Relaxed structures from a DFT study of interstitial Cu at the extrinsic stacking fault on (0001) in GaN (P63mc)

They can include metastable forms and reference structures, such as a clean host or a free molecule. Learned potentials proposed many of the starting structures, and made any amorphous part.

A guest at one site (CuGa132N132, charge +1), relaxed in r2SCAN:
265
Lattice="9.551 -5.5143 0 0 11.0286 0 0 0 28.5262" pbc="T T T"
Ga 4.776 -2.757 0.004
Ga 7.959 -2.757 0.003
Ga 0 0 0.003
Ga 3.184 0 0.003
Ga 6.368 0 0.004
Ga 1.592 2.758 0.003
Ga 4.776 2.757 0.004
Ga 7.959 2.757 0.003
Ga 0 5.514 0.004
Ga 3.184 5.514 0.004
Ga 6.367 5.514 0.003
Ga 1.592 8.271 0.003
N 4.776 -2.757 1.952
N 7.959 -2.757 1.951
N 0 0 1.951
N 3.184 0 1.951
N 6.368 0 1.951
N 1.592 2.757 1.951
N 4.776 2.757 1.952
N 7.959 2.757 1.951
N 0 5.514 1.952
N 3.184 5.514 1.951
N 6.367 5.514 1.951
N 1.592 8.271 1.951
Ga 6.368 -3.676 2.588
Ga 1.592 -0.919 2.588
Ga 4.776 -0.919 2.588
Ga 7.959 -0.919 2.588
Ga 0 1.838 2.588
Ga 3.184 1.838 2.588
Ga 6.368 1.838 2.588
Ga 1.592 4.595 2.588
Ga 4.776 4.595 2.588
Ga 7.959 4.595 2.588
Ga 0 7.353 2.588
Ga 3.184 7.352 2.588
N 6.368 -3.676 4.539
N 1.592 -0.919 4.538
N 4.776 -0.919 4.539
N 7.96 -0.919 4.539
N 0 1.838 4.538
N 3.184 1.838 4.539
N 6.367 1.838 4.539
N 1.592 4.596 4.539
N 4.776 4.595 4.539
N 7.959 4.595 4.538
N 0 7.353 4.539
N 3.184 7.352 4.539
Ga 4.776 -2.757 5.173
Ga 7.96 -2.757 5.172
Ga 0 0 5.171
Ga 3.184 0 5.172
Ga 6.368 0 5.173
Ga 1.592 2.758 5.172
Ga 4.776 2.757 5.173
Ga 7.959 2.757 5.172
Ga 0 5.514 5.173
Ga 3.184 5.514 5.173
Ga 6.367 5.514 5.172
Ga 1.593 8.272 5.172
N 4.776 -2.757 7.127
N 7.96 -2.756 7.125
N 0 0 7.125
N 3.185 -0.001 7.125
N 6.368 0 7.126
N 1.592 2.758 7.125
N 4.775 2.757 7.127
N 7.958 2.757 7.125
N 0 5.515 7.127
N 3.184 5.514 7.126
N 6.367 5.513 7.125
N 1.594 8.271 7.125
Ga 6.369 -3.677 7.753
Ga 1.593 -0.919 7.754
Ga 4.777 -0.919 7.757
Ga 7.959 -0.918 7.757
Ga 0 1.839 7.754
Ga 3.182 1.837 7.753
Ga 6.367 1.837 7.757
Ga 1.593 4.596 7.757
Ga 4.775 4.595 7.757
Ga 7.959 4.595 7.754
Ga 0 7.355 7.753
Ga 3.185 7.352 7.757
N 6.373 -3.679 9.709
N 1.593 -0.919 9.711
N 4.778 -0.921 9.715
N 7.96 -0.916 9.715
N 0 1.839 9.711
N 3.179 1.835 9.709
N 6.365 1.837 9.715
N 1.592 4.598 9.715
N 4.774 4.594 9.715
N 7.959 4.595 9.711
N 0 7.359 9.709
N 3.187 7.351 9.715
Ga 4.784 -2.762 10.333
Ga 7.961 -2.756 10.335
Ga 0 0 10.334
Ga 3.185 -0.001 10.335
Ga 6.368 0 10.346
Ga 1.591 2.758 10.335
Ga 4.768 2.752 10.333
Ga 7.958 2.758 10.335
Ga 0 5.524 10.333
Ga 3.184 5.514 10.346
Ga 6.367 5.513 10.335
Ga 1.594 8.272 10.335
N 4.798 -2.77 12.293
N 7.966 -2.753 12.299
N 0 0 12.296
N 3.184 -0.007 12.299
N 6.368 0 12.31
N 4.754 2.745 12.293
N 1.586 2.761 12.299
N 7.953 2.761 12.299
N 0 5.54 12.293
N 3.184 5.514 12.31
N 6.368 5.507 12.299
N 1.599 8.275 12.299
Ga 7.96 -4.595 12.918
Ga 3.211 -1.853 12.893
Ga 6.377 -1.839 12.94
Ga 1.592 0.919 12.918
Ga 4.771 0.911 12.94
Ga 7.956 0.927 12.94
Ga 0 3.707 12.893
Ga 3.175 3.676 12.94
Ga 6.341 3.661 12.894
Ga 1.596 6.442 12.94
Ga 4.781 6.426 12.94
Ga 0 9.191 12.918
N 7.951 -4.59 14.885
N 3.283 -1.895 14.86
N 6.391 -1.842 14.902
N 1.601 0.924 14.885
N 4.761 0.901 14.902
N 7.951 0.941 14.902
N 6.269 3.619 14.86
N 3.161 3.673 14.902
N 0 3.79 14.86
N 4.791 6.415 14.902
N 1.601 6.455 14.902
N 0 9.18 14.885
Ga 1.765 -1.019 15.458
Ga 0 2.038 15.458
Ga 7.787 4.496 15.458
Ga 6.365 -3.675 15.555
Ga 4.82 -0.924 15.554
Ga 7.942 -0.879 15.554
Ga 3.186 1.84 15.555
Ga 6.341 1.803 15.554
Ga 1.61 4.636 15.554
Ga 4.732 4.59 15.554
Ga 0 7.349 15.555
Ga 3.21 7.317 15.554
Cu 0.001 0.001 16.243
N 6.368 -3.676 17.507
N 1.603 -0.926 17.516
N 4.78 -0.922 17.503
N 7.96 -0.914 17.503
N 3.184 1.838 17.507
N 6.363 1.836 17.503
N 0 1.851 17.515
N 1.592 4.6 17.503
N 4.771 4.592 17.503
N 7.948 4.589 17.516
N 3.188 7.35 17.503
N 0 7.352 17.507
Ga 4.776 -2.758 18.161
Ga 7.951 -2.749 18.163
Ga 3.196 0.003 18.163
Ga 6.367 0 18.163
Ga 7.956 2.745 18.163
Ga 1.6 2.766 18.163
Ga 4.775 2.757 18.161
Ga 0 5.515 18.161
Ga 3.184 5.514 18.163
Ga 6.356 5.517 18.163
Ga 1.595 8.26 18.163
Ga 0 0 18.404
N 4.776 -2.758 20.106
N 7.96 -2.757 20.111
N 3.184 -0.001 20.111
N 6.367 0 20.106
N 1.592 2.757 20.111
N 4.775 2.757 20.106
N 7.959 2.757 20.111
N 0 5.515 20.106
N 3.184 5.514 20.106
N 6.367 5.514 20.111
N 1.592 8.271 20.111
N 0 0 20.247
Ga 6.366 -3.676 20.763
Ga 1.626 -0.939 20.803
Ga 4.78 -0.921 20.759
Ga 7.958 -0.915 20.759
Ga 3.185 1.839 20.762
Ga 6.364 1.835 20.759
Ga 0 1.877 20.803
Ga 1.593 4.599 20.759
Ga 4.772 4.594 20.759
Ga 7.925 4.575 20.803
Ga 3.187 7.349 20.759
Ga 0 7.351 20.763
N 6.368 -3.676 22.706
N 1.599 -0.923 22.73
N 4.777 -0.919 22.702
N 7.959 -0.918 22.702
N 0 1.847 22.73
N 3.183 1.838 22.706
N 6.367 1.837 22.702
N 1.592 4.596 22.702
N 4.775 4.595 22.702
N 7.952 4.591 22.73
N 0 7.353 22.706
N 3.184 7.352 22.702
Ga 4.775 -2.757 23.353
Ga 7.953 -2.752 23.363
Ga 0 0 23.36
Ga 3.191 0.003 23.363
Ga 6.368 0 23.352
Ga 7.958 2.749 23.363
Ga 1.598 2.762 23.363
Ga 4.776 2.758 23.353
Ga 0 5.513 23.353
Ga 3.184 5.514 23.352
Ga 6.36 5.517 23.363
Ga 1.593 8.264 23.363
N 4.775 -2.757 25.296
N 7.957 -2.756 25.303
N 0 0 25.302
N 3.186 0.001 25.303
N 6.368 0 25.296
N 1.594 2.758 25.303
N 4.776 2.757 25.296
N 7.959 2.755 25.303
N 0 5.514 25.296
N 3.184 5.514 25.296
N 6.365 5.516 25.303
N 1.592 8.269 25.303
Ga 6.366 -3.675 25.946
Ga 1.593 -0.92 25.944
Ga 4.777 -0.92 25.944
Ga 7.959 -0.917 25.944
Ga 0 1.839 25.944
Ga 3.186 1.839 25.946
Ga 6.366 1.837 25.944
Ga 1.592 4.597 25.944
Ga 4.774 4.595 25.944
Ga 7.959 4.595 25.944
Ga 0 7.35 25.946
Ga 3.185 7.351 25.944
N 6.367 -3.676 27.89
N 1.592 -0.919 27.889
N 4.776 -0.919 27.889
N 7.959 -0.918 27.889
N 0 1.839 27.889
N 3.184 1.838 27.89
N 6.367 1.838 27.889
N 1.592 4.596 27.889
N 4.775 4.595 27.889
N 7.959 4.595 27.889
N 0 7.352 27.89
N 3.185 7.352 27.889

A guest at one site (CuGa132N132, charge +1), relaxed in r2SCAN:
265
Lattice="9.551 -5.5143 0 0 11.0286 0 0 0 28.5262" pbc="T T T"
N 4.775 -2.757 1.94
N 7.957 -2.756 1.944
N -0.001 0 1.946
N 3.184 0 1.946
N 6.367 0.001 1.94
N 1.591 2.758 1.946
N 4.776 2.758 1.944
N 7.959 2.758 1.94
N -0.001 5.514 1.94
N 3.183 5.514 1.94
N 6.367 5.515 1.94
N 1.591 8.27 1.944
Ga 9.549 -3.675 2.571
Ga 4.778 -0.92 2.571
Ga 7.958 -0.916 2.57
Ga 3.185 1.839 2.571
Ga 6.37 1.837 2.57
Ga 9.548 1.837 2.57
Ga 1.591 4.599 2.571
Ga 4.776 4.599 2.57
Ga 7.956 4.594 2.571
Ga 3.185 7.351 2.57
Ga 6.364 7.352 2.57
Ga 1.591 10.108 2.571
N 9.546 -3.673 4.534
N 4.779 -0.921 4.529
N 7.957 -0.913 4.527
N 3.188 1.841 4.534
N 6.373 1.837 4.527
N 9.547 1.834 4.527
N 1.591 4.601 4.529
N 4.777 4.602 4.527
N 7.954 4.593 4.529
N 3.187 7.348 4.527
N 6.361 7.352 4.527
N 1.591 10.105 4.534
Ga 7.944 -2.748 5.141
Ga 3.188 -0.003 5.146
Ga 1.591 2.764 5.146
Ga 4.79 2.766 5.141
Ga 9.545 5.512 5.146
Ga 1.591 8.255 5.141
Ga 6.366 0.003 5.164
Ga 9.549 -0.001 5.164
Ga 7.961 2.757 5.164
Ga 3.185 5.513 5.164
Ga 6.367 5.517 5.164
Ga 4.773 8.271 5.164
N 7.92 -2.734 7.102
N 3.192 -0.004 7.112
N 6.363 0.007 7.125
N 9.547 -0.006 7.125
N 1.591 2.767 7.112
N 4.814 2.78 7.102
N 7.966 2.758 7.125
N 3.187 5.508 7.125
N 6.371 5.521 7.125
N 9.542 5.51 7.112
N 1.591 8.227 7.102
N 4.768 8.272 7.125
Ga 9.484 -3.637 7.685
Ga 3.25 1.877 7.685
Ga 1.591 10.033 7.685
Ga 4.781 -0.922 7.762
Ga 7.951 -0.906 7.765
Ga 6.382 1.839 7.765
Ga 9.544 1.825 7.765
Ga 1.591 4.603 7.762
Ga 4.783 4.608 7.765
Ga 7.953 4.592 7.762
Ga 3.19 7.34 7.765
Ga 6.352 7.353 7.765
Cu 1.591 0.919 9.141
N 9.5 -3.646 9.737
N 4.809 -0.938 9.721
N 7.959 -0.914 9.72
N 6.371 1.836 9.72
N 9.546 1.836 9.72
N 3.234 1.868 9.737
N 1.591 4.634 9.721
N 4.775 4.601 9.72
N 7.925 4.576 9.721
N 3.188 7.351 9.72
N 6.363 7.35 9.72
N 1.591 10.051 9.737
Ga 7.921 -2.735 10.384
Ga 6.382 0.006 10.374
Ga 9.538 0.011 10.374
Ga 7.956 2.741 10.374
Ga 4.813 2.779 10.384
Ga 3.196 5.525 10.374
Ga 6.352 5.521 10.374
Ga 1.591 8.228 10.384
Ga 4.777 8.256 10.374
Ga 3.289 -0.061 10.456
Ga 1.591 2.88 10.456
Ga 9.445 5.454 10.456
N 7.953 -2.753 12.329
N 6.367 0.003 12.323
N 9.549 -0.001 12.323
N 4.781 2.761 12.329
N 7.961 2.757 12.323
N 3.185 5.513 12.323
N 6.367 5.517 12.323
N 1.591 8.265 12.329
N 4.773 8.271 12.323
N 3.192 -0.005 12.361
N 1.591 2.768 12.361
N 9.542 5.51 12.36
Ga 7.944 -4.586 12.994
Ga 6.359 -1.833 12.981
Ga 9.535 -1.829 12.994
Ga 1.591 0.919 12.986
Ga 4.79 0.928 12.994
Ga 7.959 0.919 12.979
Ga 3.199 3.685 12.994
Ga 6.374 3.681 12.981
Ga 1.591 6.425 12.981
Ga 4.775 6.434 12.979
Ga 0 9.173 12.994
Ga 3.183 9.173 12.994
N 7.956 -4.593 14.932
N 6.364 -1.836 14.924
N 9.547 -1.837 14.932
N 1.591 0.919 14.926
N 4.778 0.922 14.932
N 7.959 0.919 14.923
N 3.187 3.678 14.932
N 6.37 3.678 14.924
N 1.591 6.43 14.924
N 4.775 6.434 14.923
N 0 9.187 14.932
N 3.182 9.187 14.932
Ga 6.363 -3.673 15.578
Ga 9.55 -3.675 15.579
Ga 1.591 -0.919 15.579
Ga 4.774 -0.918 15.578
Ga 7.955 -0.917 15.578
Ga 3.184 1.839 15.579
Ga 6.37 1.841 15.578
Ga 1.591 4.595 15.578
Ga 4.779 4.597 15.578
Ga 7.959 4.596 15.578
Ga 0 7.348 15.578
Ga 3.183 7.348 15.578
N 6.366 -3.675 17.521
N 1.591 -0.919 17.521
N 4.774 -0.918 17.521
N 7.957 -0.918 17.521
N 0 1.838 17.521
N 3.183 1.838 17.521
N 6.368 1.839 17.521
N 1.591 4.595 17.521
N 4.776 4.596 17.521
N 7.959 4.596 17.521
N 0 7.351 17.521
N 3.183 7.351 17.521
Ga 4.774 -2.757 18.17
Ga 7.958 -2.757 18.169
Ga 0 0 18.17
Ga 3.183 0 18.17
Ga 6.366 0.001 18.17
Ga 1.591 2.757 18.17
Ga 4.775 2.758 18.169
Ga 7.96 2.758 18.17
Ga -0.001 5.514 18.17
Ga 3.183 5.514 18.17
Ga 6.367 5.515 18.17
Ga 1.591 8.271 18.169
N 4.775 -2.757 20.114
N 7.959 -2.757 20.113
N 0 0 20.114
N 3.183 0 20.114
N 6.367 0 20.114
N 1.591 2.757 20.114
N 4.775 2.757 20.113
N 7.959 2.758 20.114
N -0.001 5.514 20.114
N 3.183 5.514 20.114
N 6.367 5.515 20.114
N 1.591 8.272 20.113
Ga 6.367 -3.676 20.756
Ga 1.591 -0.919 20.756
Ga 4.775 -0.919 20.756
Ga 7.958 -0.919 20.756
Ga -0.001 1.838 20.756
Ga 3.183 1.838 20.756
Ga 6.367 1.839 20.756
Ga 1.591 4.595 20.756
Ga 4.775 4.596 20.756
Ga 7.959 4.596 20.756
Ga 0 7.353 20.756
Ga 3.183 7.353 20.756
N 6.367 -3.676 22.703
N 1.591 -0.919 22.703
N 4.775 -0.919 22.703
N 7.959 -0.919 22.703
N 0 1.838 22.703
N 3.183 1.838 22.703
N 6.367 1.839 22.703
N 1.591 4.595 22.703
N 4.775 4.596 22.703
N 7.959 4.596 22.703
N 0 7.353 22.703
N 3.183 7.353 22.703
Ga 4.775 -2.757 23.342
Ga 7.959 -2.757 23.342
Ga 0 0 23.343
Ga 3.183 0 23.343
Ga 6.367 0 23.342
Ga 1.591 2.757 23.343
Ga 4.775 2.757 23.342
Ga 7.959 2.758 23.342
Ga -0.001 5.515 23.342
Ga 3.183 5.515 23.342
Ga 6.367 5.515 23.342
Ga 1.591 8.272 23.342
N 4.775 -2.757 25.292
N 7.959 -2.757 25.292
N 0 0.001 25.293
N 3.183 0.001 25.293
N 6.367 0 25.292
N 1.591 2.757 25.293
N 4.775 2.757 25.292
N 7.959 2.758 25.292
N 0 5.515 25.292
N 3.183 5.515 25.292
N 6.367 5.515 25.292
N 1.591 8.272 25.292
Ga 6.367 -3.676 25.927
Ga 1.591 -0.919 25.929
Ga 4.775 -0.919 25.928
Ga 7.959 -0.919 25.927
Ga 0 1.838 25.929
Ga 3.183 1.838 25.929
Ga 6.367 1.839 25.927
Ga 1.591 4.595 25.928
Ga 4.775 4.595 25.927
Ga 7.959 4.596 25.928
Ga 0 7.353 25.927
Ga 3.183 7.353 25.927
N 6.367 -3.676 27.88
N 1.591 -0.919 27.883
N 4.774 -0.918 27.881
N 7.959 -0.919 27.88
N 0 1.838 27.883
N 3.183 1.838 27.883
N 6.367 1.839 27.88
N 1.591 4.595 27.881
N 4.775 4.595 27.88
N 7.959 4.596 27.881
N 0 7.353 27.88
N 3.183 7.353 27.88
Ga 4.775 -2.757 28.511
Ga 7.958 -2.756 28.513
Ga -0.001 0 28.514
Ga 3.183 0 28.514
Ga 6.367 0.001 28.511
Ga 1.591 2.758 28.514
Ga 4.776 2.758 28.513
Ga 7.959 2.758 28.511
Ga -0.001 5.514 28.511
Ga 3.183 5.514 28.511
Ga 6.367 5.515 28.511
Ga 1.591 8.271 28.513

A guest at one site (CuGa132N132, charge +1), relaxed in r2SCAN:
265
Lattice="9.551 -5.5143 0 0 11.0286 0 0 0 28.5262" pbc="T T T"
Ga 4.776 -2.757 0
Ga 7.96 -2.757 0.001
Ga 0 0 0.001
Ga 3.184 0 0.001
Ga 6.368 0 0
Ga 1.592 2.757 0.001
Ga 4.776 2.757 0
Ga 7.96 2.757 0.001
Ga 0 5.514 0
Ga 3.184 5.514 0
Ga 6.368 5.514 0.001
Ga 1.592 8.272 0.001
N 4.776 -2.757 1.95
N 7.96 -2.757 1.951
N 0 0 1.952
N 3.184 0 1.951
N 6.368 0 1.951
N 1.592 2.757 1.951
N 4.776 2.757 1.95
N 7.96 2.757 1.951
N 0 5.515 1.95
N 3.184 5.514 1.951
N 6.368 5.514 1.951
N 1.592 8.272 1.951
Ga 6.368 -3.676 2.585
Ga 1.592 -0.919 2.586
Ga 4.776 -0.919 2.585
Ga 7.96 -0.919 2.585
Ga 0 1.838 2.586
Ga 3.184 1.838 2.585
Ga 6.368 1.838 2.585
Ga 1.592 4.595 2.585
Ga 4.776 4.595 2.585
Ga 7.96 4.595 2.586
Ga 0 7.353 2.585
Ga 3.184 7.352 2.585
N 6.368 -3.676 4.538
N 1.593 -0.919 4.54
N 4.776 -0.919 4.538
N 7.96 -0.919 4.538
N 0 1.839 4.54
N 3.184 1.838 4.538
N 6.367 1.838 4.538
N 1.592 4.596 4.538
N 4.776 4.595 4.538
N 7.959 4.595 4.54
N 0 7.353 4.538
N 3.185 7.352 4.538
Ga 4.776 -2.757 5.169
Ga 7.959 -2.756 5.169
Ga 0 0 5.17
Ga 3.186 0 5.169
Ga 6.368 0 5.169
Ga 1.593 2.758 5.169
Ga 4.776 2.757 5.169
Ga 7.959 2.756 5.169
Ga 0 5.515 5.169
Ga 3.184 5.514 5.169
Ga 6.366 5.515 5.169
Ga 1.593 8.27 5.169
N 4.777 -2.758 7.125
N 7.958 -2.754 7.126
N 0 0 7.128
N 3.187 0 7.126
N 6.368 0 7.124
N 1.594 2.76 7.126
N 4.775 2.757 7.125
N 7.958 2.754 7.126
N 0 5.516 7.125
N 3.184 5.514 7.124
N 6.365 5.515 7.126
N 1.594 8.269 7.126
Ga 1.597 -0.922 7.747
Ga 0 1.843 7.747
Ga 7.955 4.593 7.747
Ga 6.367 -3.676 7.755
Ga 4.779 -0.921 7.754
Ga 7.96 -0.915 7.754
Ga 3.185 1.838 7.755
Ga 6.364 1.836 7.754
Ga 1.592 4.599 7.754
Ga 4.773 4.593 7.754
Ga 0 7.352 7.755
Ga 3.188 7.351 7.754
N 6.37 -3.677 9.717
N 1.6 -0.923 9.707
N 4.783 -0.924 9.713
N 7.961 -0.91 9.713
N 0.001 1.847 9.707
N 3.182 1.837 9.717
N 6.36 1.835 9.713
N 1.591 4.604 9.713
N 4.769 4.59 9.713
N 7.952 4.591 9.707
N 3.192 7.349 9.713
N 0.001 7.355 9.717
Ga 4.779 -2.759 10.349
Ga 7.959 -2.745 10.329
Ga 0 0 10.289
Ga 3.195 -0.006 10.329
Ga 6.368 0 10.347
Ga 1.593 2.769 10.329
Ga 4.773 2.755 10.349
Ga 7.95 2.751 10.329
Ga 0 5.518 10.349
Ga 3.184 5.514 10.347
Ga 6.357 5.509 10.329
Ga 1.602 8.265 10.329
N 0.001 0 12.238
N 4.777 -2.757 12.312
N 7.953 -2.726 12.295
N 3.215 -0.01 12.295
N 6.368 0 12.308
N 7.936 2.736 12.295
N 1.599 2.789 12.295
N 4.775 2.757 12.312
N 0 5.515 12.312
N 3.184 5.514 12.308
N 6.337 5.505 12.295
N 1.616 8.25 12.295
Ga 7.865 -4.541 12.871
Ga 1.687 0.974 12.871
Ga 0 9.082 12.871
Ga 3.189 -1.841 12.953
Ga 6.355 -1.825 12.956
Ga 4.794 0.924 12.956
Ga 7.955 0.902 12.956
Ga 0 3.682 12.953
Ga 3.197 3.689 12.956
Ga 6.363 3.674 12.953
Ga 1.597 6.416 12.956
Ga 4.758 6.438 12.956
Cu 0 0 14.244
N 7.909 -4.566 14.939
N 3.212 -1.854 14.91
N 6.368 -1.833 14.911
N 1.643 0.948 14.939
N 4.781 0.917 14.911
N 7.955 0.916 14.911
N 0 3.708 14.91
N 3.184 3.682 14.911
N 6.34 3.66 14.91
N 1.597 6.43 14.911
N 4.771 6.431 14.911
N 0 9.132 14.939
Ga 6.329 -3.654 15.58
Ga 1.684 -0.972 15.642
Ga 4.788 -0.913 15.567
Ga 7.948 -0.911 15.567
Ga 6.367 1.824 15.567
Ga 0 1.944 15.642
Ga 3.222 1.86 15.58
Ga 7.868 4.542 15.642
Ga 1.604 4.603 15.567
Ga 4.763 4.601 15.567
Ga 0 7.308 15.58
Ga 3.185 7.339 15.567
N 6.36 -3.672 17.524
N 4.775 -0.917 17.515
N 7.958 -0.921 17.515
N 3.191 1.842 17.524
N 6.37 1.838 17.515
N 1.594 4.593 17.515
N 4.777 4.598 17.515
N 0 7.344 17.524
N 3.182 7.352 17.515
N 1.6 -0.923 17.551
N 0 1.847 17.551
N 7.952 4.591 17.551
Ga 4.768 -2.753 18.176
Ga 7.945 -2.75 18.186
Ga 0 0 18.179
Ga 3.197 0.009 18.186
Ga 6.368 0 18.172
Ga 7.96 2.741 18.186
Ga 1.606 2.764 18.186
Ga 4.784 2.762 18.176
Ga 0 5.505 18.176
Ga 3.184 5.514 18.172
Ga 6.354 5.523 18.186
Ga 1.591 8.256 18.186
N 4.773 -2.756 20.117
N 7.956 -2.756 20.122
N 0 0 20.117
N 3.186 0.002 20.122
N 6.368 0 20.114
N 1.595 2.758 20.122
N 4.779 2.759 20.117
N 7.96 2.754 20.122
N 0 5.511 20.117
N 3.184 5.514 20.114
N 6.365 5.517 20.122
N 1.591 8.268 20.122
Ga 6.364 -3.674 20.77
Ga 1.593 -0.919 20.766
Ga 4.778 -0.919 20.768
Ga 7.959 -0.918 20.768
Ga 0 1.839 20.766
Ga 3.187 1.84 20.77
Ga 6.367 1.837 20.768
Ga 1.593 4.597 20.768
Ga 4.774 4.595 20.768
Ga 7.959 4.595 20.766
Ga 0 7.348 20.77
Ga 3.185 7.351 20.768
N 6.367 -3.676 22.711
N 1.592 -0.919 22.708
N 4.777 -0.919 22.71
N 7.959 -0.918 22.71
N 0 1.838 22.708
N 3.185 1.839 22.711
N 6.367 1.838 22.71
N 1.592 4.596 22.71
N 4.775 4.595 22.71
N 7.959 4.595 22.708
N 0 7.351 22.711
N 3.184 7.352 22.71
Ga 4.775 -2.757 23.356
Ga 7.96 -2.757 23.355
Ga 0 0 23.354
Ga 3.184 0 23.355
Ga 6.368 0 23.356
Ga 1.592 2.757 23.355
Ga 4.776 2.757 23.356
Ga 7.959 2.757 23.355
Ga 0 5.514 23.356
Ga 3.184 5.514 23.356
Ga 6.368 5.514 23.355
Ga 1.592 8.271 23.355
N 4.776 -2.757 25.3
N 7.96 -2.757 25.299
N 0 0 25.298
N 3.184 0 25.299
N 6.368 0 25.3
N 1.592 2.757 25.299
N 4.776 2.757 25.3
N 7.96 2.757 25.299
N 0 5.514 25.3
N 3.184 5.514 25.3
N 6.368 5.514 25.299
N 1.592 8.272 25.299
Ga 6.368 -3.676 25.941
Ga 1.592 -0.919 25.941
Ga 4.776 -0.919 25.942
Ga 7.96 -0.919 25.942
Ga 0 1.838 25.941
Ga 3.184 1.838 25.941
Ga 6.368 1.838 25.942
Ga 1.592 4.595 25.942
Ga 4.776 4.595 25.942
Ga 7.96 4.595 25.941
Ga 0 7.353 25.941
Ga 3.184 7.353 25.942
N 6.368 -3.676 27.888
N 1.592 -0.919 27.888
N 4.776 -0.919 27.889
N 7.96 -0.919 27.889
N 0 1.838 27.888
N 3.184 1.838 27.889
N 6.368 1.838 27.889
N 1.592 4.595 27.889
N 4.776 4.595 27.889
N 7.96 4.595 27.888
N 0 7.353 27.889
N 3.184 7.353 27.889
